Relaxed point defects in GeSi4H2 (P-3m1)

Each is one defect in a periodic cell, named by the atoms that it adds and removes. Nearby atoms may have rearranged, and its site needn't be the most stable one. Unless it was free, the lattice is the bulk crystal's, which may come from another functional.

One H vacancy (Ge14H27Si56, charge +1), relaxed in r2SCAN+rVV10:
97
Lattice="7.76 6.7203 0 9.7 -3.3602 0 3.88 0 -19.3013" pbc="T T T"
Ge 13.582 -1.123 -18.882
Ge 9.701 -1.12 -18.848
Ge 7.759 2.238 -18.848
Ge 11.638 2.232 -18.848
Ge 15.522 2.235 -18.848
Ge 19.402 2.239 -18.848
Ge 13.578 5.595 -18.848
Si 9.71 -1.121 -16.454
Si 13.585 -1.121 -16.497
Si 7.762 2.241 -16.454
Si 11.646 2.236 -16.454
Si 15.523 2.237 -16.453
Si 19.408 2.242 -16.455
Si 13.585 5.603 -16.453
Si 3.883 0.006 -15.724
Si 7.766 -0.008 -15.724
Si 11.657 -0.017 -15.724
Si 15.509 -0.018 -15.728
Si 9.703 3.351 -15.725
Si 13.581 3.352 -15.721
Si 17.463 3.35 -15.724
H 7.765 -0.004 -14.227
H 11.702 -0.04 -14.225
H 15.461 -0.045 -14.228
H 3.876 0.062 -14.225
H 9.701 3.355 -14.229
H 13.58 3.354 -14.225
H 17.465 3.356 -14.227
H 9.694 -1.117 -13.088
H 7.754 2.243 -13.088
H 11.636 2.238 -13.09
H 15.52 2.24 -13.087
H 9.699 5.6 -13.087
H 13.575 5.603 -13.086
Si 5.839 -1.116 -11.594
Si 9.684 -1.132 -11.596
Si 7.774 2.232 -11.596
Si 11.641 2.267 -11.597
Si 15.509 2.266 -11.594
Si 9.678 5.597 -11.594
Si 13.577 -1.117 -11.258
Si 3.873 -0.059 -10.841
Si 7.763 -0.005 -10.832
Si 11.587 0.023 -10.847
Si 15.561 0.023 -10.846
Si 17.451 3.349 -10.832
Si 9.696 3.354 -10.835
Si 13.571 3.364 -10.833
Si 3.882 0.005 -8.47
Si 7.766 0 -8.483
Si 11.648 0.003 -8.477
Si 5.824 3.362 -8.474
Si 9.706 3.364 -8.485
Si 13.589 3.368 -8.484
Si 17.461 3.367 -8.483
Si 11.638 -2.246 -7.744
Si 5.824 1.111 -7.745
Si 9.694 1.118 -7.74
Si 13.583 1.119 -7.749
Si 7.771 4.48 -7.74
Si 11.643 4.463 -7.737
Si 15.522 4.475 -7.733
H 11.649 -2.232 -6.251
H 5.816 1.123 -6.252
H 13.584 1.11 -6.256
H 7.764 -2.241 -6.24
H 9.714 1.116 -6.245
H 7.762 4.476 -6.245
H 11.638 4.476 -6.243
H 3.883 -0.004 -5.068
H 7.754 0.009 -5.07
H 11.642 0.008 -5.066
H 5.819 3.368 -5.065
H 9.695 3.371 -5.07
H 13.567 3.36 -5.07
H 17.46 3.359 -5.07
Si 3.88 0.005 -3.572
Si 7.757 0.01 -3.575
Si 11.638 0.009 -3.57
Si 5.819 3.37 -3.569
Si 9.698 3.372 -3.574
Si 13.574 3.367 -3.574
Si 17.458 3.367 -3.574
Si 7.753 -2.241 -2.843
Si 1.938 1.118 -2.84
Si 5.816 1.121 -2.834
Si 9.695 1.124 -2.84
Si 13.576 1.121 -2.832
Si 7.757 4.48 -2.831
Si 11.635 4.479 -2.829
Ge 7.754 -2.237 -0.45
Ge 1.948 1.119 -0.447
Ge 5.816 1.125 -0.439
Ge 9.7 1.131 -0.448
Ge 13.581 1.123 -0.438
Ge 7.759 4.48 -0.437
Ge 11.641 4.484 -0.432
